Relaxed surfaces of MgV4O10 (P-1)

Miller indices refer to the conventional cell with roughly a = 5.1 Å, b = 5.4 Å, c = 7.9 Å, alpha = 102.0°, beta = 107.7°, gamma = 100.2°. A slab's termination, or an adsorbate's site, needn't be the most stable one. Unless it was free, the lattice is the bulk crystal's, which may come from another functional.

A (01-1) slab with CO added as an adsorbate (1 C, 4 Mg, 41 O and 16 V atoms, net moment 8 μB), relaxed in r2SCAN+U with the first 18 atoms held:
62
Lattice="3.3336 7.7597 0 -9.8912 0 0 0 0 24.9883" pbc="T T F"
O -4.588 1.697 6.067
O 0.361 1.699 6.065
V -4.756 2.755 7.229
V 0.191 2.755 7.228
O -4.143 4.483 7.163
O 0.801 4.484 7.163
O -6.511 2.648 7.937
O -1.565 2.642 7.935
O -4.966 7.034 7.933
O -0.02 7.034 7.933
V -4.213 5.665 8.444
V 0.733 5.665 8.445
O -8.991 1.874 8.81
O -4.046 1.875 8.811
Mg -9.851 0.055 8.913
Mg -4.904 0.055 8.913
O -2.579 6.052 8.987
O 2.368 6.051 8.988
V -7.348 2.249 9.343
V -2.401 2.25 9.345
O -5.116 5.023 9.734
O -0.167 5.022 9.736
O -6.523 0.912 10.039
O -1.581 0.916 10.045
O -7.381 3.595 10.375
O -2.428 3.595 10.382
V -6.774 5.363 10.674
V -1.811 5.356 10.692
O -6.069 7.313 10.81
O -1.114 7.319 10.817
O -3.023 6.096 11.677
O 1.899 6.089 11.663
V -5.664 0.296 11.801
V -0.715 0.281 11.815
O -5.061 2.066 12.147
O -0.119 2.029 12.192
O -5.898 4.753 12.423
O -0.926 4.73 12.466
O -7.324 0.627 12.716
O -2.384 0.628 12.749
V -5.08 3.435 13.142
V -0.131 3.395 13.213
O -6.531 7.304 13.479
O -1.576 7.369 13.502
Mg -2.586 5.625 13.584
Mg 2.329 5.558 13.561
O -3.441 3.816 13.679
O 1.506 3.736 13.753
V -8.249 0.019 14.01
V 0.056 7.753 14.04
O -5.896 3.11 14.587
O -1.014 3.056 14.613
O 0.808 6.387 14.563
O -4.107 6.462 14.596
O -8.449 1.25 15.206
O -3.376 1.185 15.321
V -2.776 2.914 15.271
V -7.58 2.892 15.424
O -3.028 3.92 16.469
O -7.996 4.016 16.462
C -6.495 1.827 17.029
O -5.993 1.29 17.876

A (01-1) slab with CO added as an adsorbate (1 C, 4 Mg, 41 O and 16 V atoms, net moment 8 μB), relaxed in r2SCAN+U with the first 18 atoms held:
62
Lattice="3.3336 7.7597 0 -9.8912 0 0 0 0 24.9883" pbc="T T F"
O -4.588 1.697 6.067
O 0.361 1.699 6.065
V -4.756 2.755 7.229
V 0.191 2.755 7.228
O -4.143 4.483 7.163
O 0.801 4.484 7.163
O -6.511 2.648 7.937
O -1.565 2.642 7.935
O -4.966 7.034 7.933
O -0.02 7.034 7.933
V -4.213 5.665 8.444
V 0.733 5.665 8.445
O -8.991 1.874 8.81
O -4.046 1.875 8.811
Mg -9.851 0.055 8.913
Mg -4.904 0.055 8.913
O -2.579 6.052 8.987
O 2.368 6.051 8.988
V -7.348 2.248 9.343
V -2.401 2.249 9.345
O -5.116 5.021 9.733
O -0.166 5.022 9.737
O -6.523 0.912 10.039
O -1.582 0.915 10.046
O -7.381 3.594 10.376
O -2.428 3.595 10.381
V -6.774 5.363 10.673
V -1.81 5.354 10.692
O -6.068 7.312 10.809
O -1.113 7.32 10.817
O -3.022 6.095 11.677
O 1.9 6.088 11.664
V -5.663 0.294 11.802
V -0.714 0.28 11.815
O -0.116 2.03 12.186
O -5.062 2.064 12.153
O -5.895 4.754 12.42
O -0.925 4.729 12.465
O -7.323 0.626 12.715
O -2.381 0.628 12.753
V -5.078 3.437 13.142
V -0.129 3.392 13.21
O -6.53 7.306 13.479
O -1.573 7.366 13.501
Mg -2.581 5.62 13.582
Mg 2.331 5.557 13.563
O -3.438 3.813 13.677
O 1.505 3.733 13.756
V -8.246 0.017 14.011
V 0.058 7.752 14.043
O -1.012 3.048 14.61
O -5.899 3.126 14.587
O 0.811 6.386 14.564
O -4.106 6.456 14.591
O -8.434 1.245 15.211
O -3.38 1.183 15.325
V -2.772 2.91 15.269
V -7.581 2.896 15.427
O -3.018 3.924 16.461
O -8.012 4.013 16.466
C -6.464 1.866 17.034
O -5.936 1.368 17.889

A (01-1) slab with H2O added as an adsorbate (2 H, 4 Mg, 41 O and 16 V atoms, net moment 8 μB), relaxed in r2SCAN+U with the first 18 atoms held:
63
Lattice="3.3336 7.7597 0 -9.8912 0 0 0 0 24.9883" pbc="T T F"
O -4.588 1.697 6.067
O 0.361 1.699 6.065
V -4.756 2.755 7.229
V 0.191 2.755 7.228
O -4.143 4.483 7.163
O 0.801 4.484 7.163
O -6.511 2.648 7.937
O -1.565 2.642 7.935
O -4.966 7.034 7.933
O -0.02 7.034 7.933
V -4.213 5.665 8.444
V 0.733 5.665 8.445
O -8.991 1.874 8.81
O -4.046 1.875 8.811
Mg -9.851 0.055 8.913
Mg -4.904 0.055 8.913
O -2.579 6.052 8.987
O 2.368 6.051 8.988
V -2.401 2.249 9.347
V -7.349 2.25 9.343
O -5.121 5.024 9.73
O -0.162 5.018 9.737
O -6.524 0.908 10.032
O -1.581 0.92 10.055
O -7.384 3.595 10.376
O -2.426 3.595 10.382
V -6.78 5.367 10.676
V -1.803 5.353 10.692
O -6.07 7.316 10.81
O -1.11 7.315 10.813
O -3.017 6.088 11.674
O 1.896 6.093 11.671
V -5.666 0.299 11.787
V -0.706 0.279 11.827
O -5.045 2.067 12.103
O -0.103 2.025 12.212
O -5.89 4.766 12.397
O -0.908 4.722 12.478
O -7.31 0.621 12.708
O -2.379 0.651 12.783
V -5.052 3.445 13.089
V -0.12 3.388 13.239
O -6.532 7.293 13.479
O -1.566 7.366 13.489
O -3.416 3.812 13.649
Mg -2.571 5.621 13.579
Mg 2.328 5.551 13.575
O 1.506 3.735 13.807
V -8.241 0.004 14.003
V -3.287 0.005 14.052
O -5.872 3.126 14.519
O -1.022 3.039 14.629
O -4.098 6.444 14.585
O 0.811 6.407 14.583
O -8.438 1.229 15.186
O -3.481 1.21 15.336
V -2.792 2.917 15.257
V -7.51 2.833 15.426
H -5.335 1.504 16.331
O -3.065 3.93 16.443
O -7.903 3.888 16.537
O -6.208 1.69 16.721
H -6.04 2.174 17.538

A (01-1) slab with H2O added as an adsorbate (2 H, 4 Mg, 41 O and 16 V atoms, net moment 8 μB), relaxed in r2SCAN+U with the first 18 atoms held:
63
Lattice="3.3336 7.7597 0 -9.8912 0 0 0 0 24.9883" pbc="T T F"
O -4.588 1.697 6.067
O 0.361 1.699 6.065
V -4.756 2.755 7.229
V 0.191 2.755 7.228
O -4.143 4.483 7.163
O 0.801 4.484 7.163
O -6.511 2.648 7.937
O -1.565 2.642 7.935
O -4.966 7.034 7.933
O -0.02 7.034 7.933
V -4.213 5.665 8.444
V 0.733 5.665 8.445
O -8.991 1.874 8.81
O -4.046 1.875 8.811
Mg -9.851 0.055 8.913
Mg -4.904 0.055 8.913
O -2.579 6.052 8.987
O 2.368 6.051 8.988
V -2.4 2.25 9.345
V -7.35 2.252 9.343
O -5.11 5.015 9.737
O -0.166 5.03 9.737
O -6.528 0.917 10.038
O -1.573 0.909 10.035
O -7.378 3.596 10.382
O -2.428 3.595 10.378
V -6.759 5.353 10.669
V -1.83 5.369 10.707
O -6.033 7.313 10.798
O -1.119 7.321 10.806
O -3.001 6.091 11.731
O 1.93 6.11 11.66
V -5.65 0.32 11.799
V -0.683 0.287 11.779
O -5.029 2.087 12.142
O -0.077 2.053 12.082
O -5.878 4.75 12.451
O -0.939 4.719 12.462
O -7.296 0.645 12.746
O -2.346 0.665 12.728
V -0.142 3.372 13.146
V -5.06 3.429 13.183
O -1.526 7.423 13.446
Mg -7.492 5.58 13.542
O -6.512 7.37 13.482
O 1.495 3.774 13.682
Mg -2.477 5.634 13.728
O -3.438 3.801 13.792
V -8.216 0.004 14.028
V 0.098 7.752 13.992
O -0.98 2.912 14.546
O 0.855 6.371 14.509
O -5.943 3.045 14.573
O -4.16 6.393 14.551
O -3.331 1.123 15.319
O -8.29 1.179 15.322
V -2.721 2.818 15.308
V -7.698 2.907 15.268
O -1.547 5.652 15.566
H -0.586 5.588 15.666
H -1.97 5.13 16.276
O -7.962 3.964 16.421
O -2.904 3.676 16.644

A (01-1) slab with H2O added as an adsorbate (2 H, 4 Mg, 41 O and 16 V atoms, net moment 8 μB), relaxed in r2SCAN+U with the first 18 atoms held:
63
Lattice="3.3336 7.7597 0 -9.8912 0 0 0 0 24.9883" pbc="T T F"
O -4.588 1.697 6.067
O 0.361 1.699 6.065
V -4.756 2.755 7.229
V 0.191 2.755 7.228
O -4.143 4.483 7.163
O 0.801 4.484 7.163
O -6.511 2.648 7.937
O -1.565 2.642 7.935
O -4.966 7.034 7.933
O -0.02 7.034 7.933
V -4.213 5.665 8.444
V 0.733 5.665 8.445
O -8.991 1.874 8.81
O -4.046 1.875 8.811
Mg -9.851 0.055 8.913
Mg -4.904 0.055 8.913
O -2.579 6.052 8.987
O 2.368 6.051 8.988
V -7.348 2.252 9.346
V -2.401 2.25 9.339
O -5.105 5.012 9.737
O -0.173 5.038 9.741
O -6.521 0.926 10.049
O -1.564 0.907 10.007
O -7.372 3.599 10.381
O -2.435 3.599 10.374
V -6.76 5.359 10.677
V -1.836 5.366 10.697
O -6.03 7.293 10.788
O -1.115 7.337 10.812
O -2.986 6.111 11.741
O 1.923 6.11 11.657
V -5.627 0.328 11.827
V -0.679 0.304 11.755
O 0.029 2.072 11.968
O -5.04 2.112 12.194
O -0.963 4.66 12.445
O -5.91 4.755 12.485
O -2.331 0.674 12.617
O -7.296 0.662 12.752
V -0.128 3.328 13.086
V -5.11 3.443 13.24
O -6.519 7.406 13.464
O -1.52 7.467 13.492
Mg 2.324 5.658 13.566
O 1.445 3.833 13.703
Mg -2.502 5.708 13.717
O -3.494 3.881 13.858
V -8.231 0.04 14.028
V -3.208 0.153 13.98
O -0.926 2.661 14.453
O -6.015 3.084 14.619
O -4.179 6.441 14.578
O 0.863 6.556 14.589
O -3.252 1.459 15.084
O -8.314 1.211 15.331
V -7.769 2.943 15.295
V -2.494 3.175 15.295
O -1.741 4.964 15.378
H -0.824 5.085 15.654
O -8.089 3.969 16.466
O -2.854 3.204 17.019
H -2.651 4.032 17.472

A (01-1) slab (4 Mg, 40 O and 16 V atoms, net moment 8 μB), relaxed in r2SCAN+U with the first 18 atoms held:
60
Lattice="3.3336 7.7597 0 -9.8912 0 0 0 0 24.9883" pbc="T T F"
O -4.588 1.697 6.067
O 0.361 1.699 6.065
V -4.756 2.755 7.229
V 0.191 2.755 7.228
O -4.143 4.483 7.163
O 0.801 4.484 7.163
O -6.511 2.648 7.937
O -1.565 2.642 7.935
O -4.966 7.034 7.933
O -0.02 7.034 7.933
V -4.213 5.665 8.444
V 0.733 5.665 8.445
O -8.991 1.874 8.81
O -4.046 1.875 8.811
Mg -9.851 0.055 8.913
Mg -4.904 0.055 8.913
O -2.579 6.052 8.987
O 2.368 6.051 8.988
V -7.347 2.249 9.345
V -2.401 2.247 9.344
O -5.113 5.021 9.736
O -0.167 5.022 9.736
O -6.526 0.912 10.042
O -1.58 0.911 10.043
O -7.377 3.596 10.378
O -2.43 3.595 10.376
V -6.766 5.361 10.682
V -1.822 5.361 10.681
O -6.056 7.314 10.812
O -1.109 7.316 10.811
O -3.026 6.101 11.673
O 1.921 6.1 11.676
V -5.646 0.295 11.804
V -0.702 0.294 11.806
O -5.036 2.061 12.11
O -0.09 2.059 12.112
O -5.889 4.743 12.446
O -0.945 4.743 12.444
O -7.3 0.635 12.753
O -2.354 0.635 12.753
V -5.069 3.407 13.144
V -0.124 3.407 13.144
O -6.5 7.362 13.498
O -1.554 7.362 13.497
Mg -2.566 5.601 13.572
Mg 2.381 5.601 13.575
O -3.428 3.784 13.684
O 1.519 3.784 13.68
V -4.868 7.753 14.044
V 0.077 7.751 14.043
O -5.909 3.007 14.551
O -0.961 3.009 14.552
O -4.112 6.385 14.557
O 0.832 6.384 14.556
O -8.276 1.174 15.325
O -3.329 1.172 15.325
V -7.663 2.903 15.261
V -2.715 2.901 15.263
O -7.829 3.96 16.424
O -2.882 3.952 16.43
